Relaxed structures: Fm-3m ScS(100) on Pbcn FeAl3Si2(001)

5 cells of ScS(100) on 2 of FeAl3Si2(001), with [031] along [110]; the film is strained by +3.3% and +3.3% in the plane and −0.9% along its normal. The learned potential PET-MAD placed the film on the substrate, for up to three pairs of terminations. DFT then relaxed up to 6 Å on each side of the interface, with the rest of the substrate held and the rest of the film rigid, and the same atoms of each slab alone.

The interface (36 Al, 12 Fe, 25 S, 25 Sc and 24 Si atoms), relaxed in r2SCAN+rVV10:
122
Lattice="6.0116 6.0138 0 -6.0116 6.0138 0 0 0 40.32" pbc="T T F"
Al 2.578 3.066 7.249
Al -5.552 6.054 7.243
Al 0.459 6.054 7.243
Al 2.578 9.08 7.249
Al -0.92 2.245 8.512
Al -2.084 5.256 8.517
Al 3.928 5.256 8.517
Al -0.92 8.259 8.512
Si 0.903 4.074 8.906
Si -3.901 7.087 8.903
Si 2.11 7.087 8.903
Si 0.903 10.088 8.906
Fe 0.028 0.127 9.689
Fe -3.026 3.136 9.696
Fe 2.985 3.136 9.696
Fe 0.028 6.141 9.689
Si -1.04 4.097 10.552
Si -1.962 7.111 10.553
Si 4.05 7.111 10.553
Si -1.04 10.111 10.552
Al 0.774 2.235 10.758
Al -3.777 5.25 10.759
Al 2.235 5.25 10.759
Al 0.774 8.248 10.758
Al 2.981 2.996 12.022
Al -5.992 5.997 12.02
Al 0.02 5.997 12.02
Al 2.981 9.01 12.022
Al -0.843 3.808 13.297
Al -2.163 6.815 13.297
Al 3.848 6.815 13.297
Al -0.843 9.822 13.297
Si 0.983 1.973 13.466
Si -3.989 4.98 13.466
Si 2.023 4.98 13.466
Si 0.983 7.987 13.466
Fe 0 5.945 14.362
Fe -3.006 8.952 14.362
Fe 3.006 8.952 14.362
Fe 0 11.959 14.362
Si -0.983 1.973 15.258
Si -2.023 4.98 15.258
Si 3.989 4.98 15.258
Si -0.983 7.987 15.258
Al 0.835 3.803 15.425
Al -3.844 6.811 15.439
Al 2.172 6.822 15.434
Al 0.835 9.838 15.449
Al -0.001 0.058 16.743
Al -2.986 3.003 16.718
Al 2.983 3.028 16.702
Al -0.011 6.013 16.671
Al -0.874 8.22 17.933
Al -2.14 5.203 17.983
Al 3.83 5.237 17.98
Al -0.839 2.279 18.058
Si 0.979 4.064 18.105
Si 2.011 7.065 18.124
Si -3.947 7.069 18.19
Si 0.961 10.065 18.166
Fe -0.015 6.113 18.941
Fe -3.002 3.108 19.046
Fe 3.051 3.107 19.012
Fe -0.026 0.138 19.114
Si -1.956 7.065 19.92
Si 3.871 7.104 19.871
Si -0.986 10.124 19.867
Si -0.972 4.215 20.02
Al -3.925 5.233 20.018
Al 0.826 8.22 19.99
Al 0.959 2.306 20.06
Al 2.058 5.175 20.063
Sc 5.745 6.112 21.875
Sc -1.398 8.696 22.129
Sc 2.328 7.362 22.287
Sc -2.468 5.187 22.402
Sc 0.775 3.943 22.455
S -3.926 7.5 22.702
S 1.042 9.906 22.729
S -1.449 2.613 22.775
S 3.387 4.992 22.776
S -0.16 6.379 22.8
S 0.962 3.892 25.222
S -2.632 5.094 25.209
Sc -3.871 7.49 25.207
S 2.182 7.496 25.219
S -1.445 8.697 25.217
Sc 0.989 9.92 25.214
S -0.233 0.268 25.257
Sc -1.424 2.67 25.253
Sc 3.376 5.086 25.26
Sc -0.243 6.304 25.264
Sc -0.228 0.275 27.844
S -1.43 2.68 27.844
Sc 0.974 3.883 27.844
Sc -2.633 5.086 27.844
S 3.379 5.086 27.844
S -0.228 6.289 27.844
S -3.835 7.491 27.844
Sc 2.177 7.491 27.844
Sc -1.43 8.694 27.844
S 0.974 9.897 27.844
S -0.228 0.272 30.374
Sc -1.427 2.68 30.44
S 0.974 3.88 30.374
S -2.633 5.083 30.374
Sc 3.382 5.085 30.44
Sc -0.224 6.288 30.44
Sc -3.831 7.491 30.44
S 2.177 7.488 30.374
S -1.43 8.691 30.374
Sc 0.978 9.897 30.44
Sc -0.228 0.272 32.823
Sc 0.975 3.88 32.823
Sc -2.632 5.083 32.823
Sc 2.177 7.488 32.823
Sc -1.43 8.691 32.823
S -1.429 2.677 33.092
S 3.38 5.083 33.092
S -0.227 6.285 33.092
S -3.834 7.488 33.092
S 0.975 9.894 33.092

The strained slab of Fm-3m ScS(100) alone (25 S and 25 Sc atoms), relaxed in r2SCAN+rVV10:
50
Lattice="6.0116 6.0138 0 -6.0116 6.0138 0 0 0 24" pbc="T T F"
S -1.432 2.694 6.703
S 3.377 5.099 6.703
S -0.23 6.302 6.703
S -3.837 7.505 6.703
S 0.973 9.91 6.703
Sc -0.23 0.288 7.01
Sc 0.972 3.896 7.01
Sc -2.634 5.099 7.01
Sc 2.175 7.504 7.01
Sc -1.432 8.707 7.01
Sc -1.431 2.694 9.349
Sc 3.379 5.101 9.35
Sc -0.228 6.303 9.349
Sc -3.836 7.506 9.349
Sc 0.973 9.912 9.349
S -0.229 0.289 9.464
S 0.973 3.898 9.464
S -2.634 5.1 9.464
S 2.176 7.506 9.464
S -1.431 8.709 9.464
Sc -0.229 0.293 12.003
S -1.431 2.698 12.003
Sc 0.974 3.901 12.003
Sc -2.633 5.104 12.003
S 3.378 5.104 12.003
S -0.228 6.306 12.003
S -3.835 7.509 12.003
Sc 2.176 7.509 12.003
Sc -1.431 8.712 12.003
S 0.974 9.915 12.003
S -0.229 0.289 14.533
S 0.974 3.898 14.533
S -2.633 5.1 14.533
S 2.176 7.506 14.533
S -1.431 8.709 14.533
Sc -1.427 2.698 14.599
Sc 3.382 5.103 14.599
Sc -0.225 6.306 14.599
Sc -3.832 7.509 14.599
Sc 0.977 9.914 14.599
Sc -0.228 0.289 16.982
Sc 0.974 3.897 16.982
Sc -2.633 5.1 16.982
Sc 2.176 7.506 16.982
Sc -1.431 8.708 16.982
S -1.43 2.695 17.251
S 3.379 5.1 17.251
S -0.227 6.303 17.251
S -3.834 7.506 17.251
S 0.975 9.911 17.251

The interface (36 Al, 12 Fe, 25 S, 25 Sc and 24 Si atoms), relaxed in r2SCAN+rVV10:
122
Lattice="6.0116 6.0138 0 -6.0116 6.0138 0 0 0 40.32" pbc="T T F"
Al 2.734 3.013 7.196
Al 2.734 9.027 7.196
Al -0.86 2.199 8.416
Al -2.071 5.255 8.436
Al 3.941 5.255 8.436
Al -0.86 8.213 8.416
Si 0.917 4.112 8.737
Si -3.983 7.021 8.687
Si 2.029 7.021 8.687
Si 0.917 10.126 8.737
Fe 0.021 0.113 9.537
Fe 0.021 6.127 9.537
Fe -3.004 3.127 9.607
Fe 3.007 3.127 9.607
Si -1.008 4.065 10.416
Si -2.005 7.1 10.396
Si 4.006 7.1 10.396
Si -1.008 10.079 10.416
Al 0.827 2.229 10.583
Al -3.785 5.239 10.621
Al 2.227 5.239 10.621
Al 0.827 8.243 10.583
Al 2.987 2.997 11.895
Al 0.003 6.006 11.864
Al 2.987 9.011 11.895
Al 0.003 12.02 11.864
Al -0.843 3.808 13.158
Al -2.163 6.815 13.158
Al 3.848 6.815 13.158
Al -0.843 9.822 13.158
Si 0.983 1.973 13.326
Si -3.989 4.98 13.326
Si 2.023 4.98 13.326
Si 0.983 7.987 13.326
Fe 0 5.945 14.222
Fe -3.006 8.952 14.222
Fe 3.006 8.952 14.222
Fe 0 11.959 14.222
Si -0.983 1.973 15.118
Si -2.023 4.98 15.118
Si 3.989 4.98 15.118
Si -0.983 7.987 15.118
Al 0.843 3.808 15.286
Al -3.848 6.815 15.286
Al 2.163 6.815 15.286
Al 0.843 9.822 15.286
Al -0.023 6.024 16.546
Al -2.994 3.011 16.569
Al 3.028 3.029 16.563
Al 6.011 6.012 16.595
Al -2.14 5.224 17.824
Al -0.829 8.215 17.843
Al -0.868 2.227 17.856
Si 0.99 4.06 17.947
Al 3.859 5.185 17.912
Si -3.939 7.068 17.971
Si 2.02 7.062 17.992
Si 0.993 10.024 18.057
Fe -0.019 6.102 18.822
Fe -2.973 3.116 18.914
Fe 3.057 3.088 18.91
Fe -0.013 0.105 18.959
Al 0.851 2.277 19.823
Al -3.857 5.372 19.846
Si 3.876 7.001 19.754
Si -0.81 10.014 19.795
Si -0.976 4.228 19.861
Si -1.866 7.147 19.884
Al 1.913 5.158 19.989
Al 0.994 8.015 20.039
Al -2.926 3.23 21.263
Al -2.914 9.084 21.262
Sc -0.123 0.156 21.747
Sc 0.28 3.812 22.319
Sc -2.449 5.993 22.362
Sc 2.484 6.577 22.427
Sc -0.309 8.765 22.487
S -1.556 2.159 22.841
S 4.009 4.655 22.84
S -4.179 7.78 22.787
S 1.572 10.371 22.789
S 0.013 6.256 22.904
S 1.165 3.872 25.321
S -2.383 5.108 25.319
S 2.39 7.421 25.319
S -1.144 8.65 25.319
S 0.002 0.254 25.38
Sc -1.246 2.676 25.387
Sc 3.605 5.006 25.378
Sc -0.007 6.258 25.404
Sc -3.596 7.517 25.366
Sc 1.266 9.882 25.364
Sc 0.003 0.248 27.943
S -1.199 2.654 27.943
Sc 1.206 3.857 27.943
Sc -2.401 5.059 27.943
S 3.61 5.059 27.943
S 0.003 6.262 27.943
S -3.604 7.465 27.943
Sc 2.408 7.465 27.943
Sc -1.199 8.668 27.943
S 1.206 9.87 27.943
S 0.003 0.245 30.473
Sc -1.196 2.654 30.539
S 1.205 3.853 30.473
S -2.401 5.056 30.473
Sc 3.614 5.059 30.539
Sc 0.007 6.262 30.539
Sc -3.6 7.465 30.539
S 2.408 7.462 30.473
S -1.199 8.664 30.473
Sc 1.209 9.87 30.539
Sc 0.003 0.245 32.922
Sc 1.206 3.853 32.922
Sc -2.401 5.056 32.922
Sc 2.408 7.462 32.922
Sc -1.199 8.664 32.922
S -1.198 2.651 33.191
S 3.611 5.056 33.191
S 0.004 6.259 33.191
S -3.603 7.462 33.191
S 1.206 9.867 33.191

The interface (36 Al, 12 Fe, 25 S, 25 Sc and 24 Si atoms), relaxed in r2SCAN+rVV10:
122
Lattice="6.0116 6.0138 0 -6.0116 6.0138 0 0 0 40.32" pbc="T T F"
Al -0.895 2.239 7.353
Al -2.114 5.245 7.358
Al 3.898 5.245 7.358
Al -0.895 8.252 7.353
Si 0.932 4.057 7.629
Si -3.937 7.062 7.622
Si 2.075 7.062 7.622
Si 0.932 10.071 7.629
Fe 0.033 0.107 8.4
Fe -3.033 3.115 8.4
Fe 2.979 3.115 8.4
Fe 0.033 6.121 8.4
Si -1.007 4.059 9.286
Si -1.998 7.072 9.287
Si 4.014 7.072 9.287
Si -1.007 10.073 9.286
Al 0.799 2.217 9.478
Al -3.803 5.23 9.48
Al 2.209 5.23 9.48
Al 0.799 8.231 9.478
Al 0 5.995 10.722
Al -3.009 9.007 10.722
Al 3.003 9.007 10.722
Al 0 12.009 10.722
Al -0.843 3.808 11.999
Al -2.163 6.815 11.999
Al 3.848 6.815 11.999
Al -0.843 9.822 11.999
Si 0.983 1.973 12.167
Si -3.989 4.98 12.167
Si 2.023 4.98 12.167
Si 0.983 7.987 12.167
Fe 0 5.945 13.063
Fe -3.006 8.952 13.063
Fe 3.006 8.952 13.063
Fe 0 11.959 13.063
Si -0.983 1.973 13.959
Si -2.023 4.98 13.959
Si 3.989 4.98 13.959
Si -0.983 7.987 13.959
Al 0.843 3.808 14.127
Al -3.848 6.815 14.127
Al 2.163 6.815 14.127
Al 0.843 9.822 14.127
Al -2.97 3.021 15.388
Al -0.033 6.013 15.399
Al -2.997 9.008 15.422
Al -0.004 12.015 15.415
Al -0.758 2.237 16.665
Al 3.824 5.206 16.686
Al -2.227 5.298 16.702
Al -0.844 8.227 16.725
Si 1.972 7.095 16.811
Si 1.048 4.112 16.876
Si -4.039 7.112 16.937
Si 1.004 10.077 16.863
Fe -2.976 3.131 17.68
Fe -0.016 6.136 17.711
Fe -0.045 0.102 17.765
Fe 3.02 3.138 17.769
Si 3.836 7.075 18.443
Si -0.892 4.035 18.496
Si -0.853 10.074 18.613
Si -2.097 7.11 18.748
Al -3.919 5.237 18.903
Al 2.083 5.31 18.916
Al 0.954 8.275 18.869
Al 0.895 2.178 19.017
Al -2.661 3.039 20.089
Al -0.251 5.967 20.069
Al -2.731 9.202 20.141
Al 5.478 6.157 20.157
Sc -2.778 6.6 21.543
Sc -0.578 1.955 22.408
Sc 4.326 4.377 22.535
S 1.825 3.155 22.638
S -5.203 5.553 22.585
S 3.066 6.733 22.648
S -0.501 7.999 22.637
Sc 1.95 9.166 22.558
S -1.683 4.387 22.705
Sc 0.694 5.568 22.659
S -0.51 1.949 25.138
Sc 1.933 3.17 25.141
Sc -5.339 5.558 25.123
Sc -1.727 4.357 25.192
S 4.31 4.356 25.167
S 0.693 5.554 25.22
Sc 3.087 6.75 25.165
S -2.918 6.76 25.181
Sc -0.503 7.953 25.161
S 1.89 9.159 25.18
Sc -0.511 1.944 27.777
S 1.894 3.147 27.777
S -1.713 4.35 27.777
Sc 4.298 4.35 27.777
S -5.32 5.553 27.777
Sc 0.691 5.553 27.777
Sc -2.915 6.755 27.777
S 3.096 6.755 27.777
S -0.511 7.958 27.777
Sc 1.894 9.161 27.777
S -0.511 1.941 30.307
S 4.298 4.347 30.307
S 0.692 5.549 30.307
S -2.915 6.752 30.307
S 1.894 9.158 30.307
Sc 1.897 3.147 30.373
Sc -1.709 4.349 30.373
Sc -5.316 5.552 30.373
Sc 3.1 6.755 30.373
Sc -0.507 7.958 30.373
Sc -0.511 1.941 32.756
Sc 4.299 4.346 32.756
Sc 0.692 5.549 32.756
Sc -2.915 6.752 32.756
Sc 1.894 9.158 32.756
S 1.895 3.144 33.025
S -1.712 4.347 33.025
S -5.319 5.549 33.025
S 3.097 6.752 33.025
S -0.51 7.955 33.025
